Relaxed crystal structures

BaGa2Te2Se2 (Cccm), relaxed in HSE06:
{"group": "Cccm", "cell": {"a": 6.589, "b": 11.95, "c": 11.76}, "sites": [["Ba", "4a", 0, 0, 0.25], ["Ga", "8l", 0.0117, 0.2604, 0], ["Te", "8k", 0.25, 0.25, 0.331], ["Se", "8l", 0.2304, 0.0949, 0]]}

BaGa2O3S (Imm2), relaxed in HSE06:
{"group": "Imm2", "cell": {"a": 8.95, "b": 9.952, "c": 5.517}, "sites": [["Ba", "2a", 0, 0, 0], ["Ba", "2b", 0, 0.5, 0.3251], ["Ga", "8e", 0.195, 0.1882, 0.485], ["O", "4d", 0, 0.2013, 0.3851], ["O", "8e", 0.2173, 0.1726, 0.8152], ["S", "4c", 0.3039, 0, 0.329]]}

BaGa2Se4 (Cccm), relaxed in HSE06:
{"group": "Cccm", "cell": {"a": 6.31, "b": 11.429, "c": 11.494}, "sites": [["Ba", "4a", 0, 0, 0.25], ["Ga", "8l", 0.0011, 0.259, 0], ["Se", "8k", 0.25, 0.25, 0.1605], ["Se", "8l", 0.2359, 0.9104, 0]]}

BaGa2Se4 (P1), relaxed in HSE06:
{"group": "P1", "cell": {"a": 6.472, "b": 10.965, "c": 6.672, "alpha": 114.61, "beta": 104.6, "gamma": 88.49}, "sites": [["Ba", "1a", 0.1516, 0.0956, 0.483], ["Ba", "1a", 0.6653, 0.6019, 0.4747], ["Ga", "1a", 0.6357, 0.1159, 0.0063], ["Ga", "1a", 0.445, 0.8464, 0.0004], ["Ga", "1a", 0.1229, 0.3508, 0.0292], ["Ga", "1a", 0.9716, 0.6224, 0.0215], ["Se", "1a", 1.0068, 0.1383, -0.0014], ["Se", "1a", 0.068, 0.8179, -0.0162], ["Se", "1a", 0.4887, 0.3142, -0.0153], ["Se", "1a", 0.5825, 0.637, -0.0226], ["Se", "1a", 0.6131, 0.0578, 0.3155], ["Se", "1a", 0.4661, 0.9034, 0.6883], ["Se", "1a", 0.129, 0.5684, 0.3402], ["Se", "1a", 0.9647, 0.404, 0.705]]}
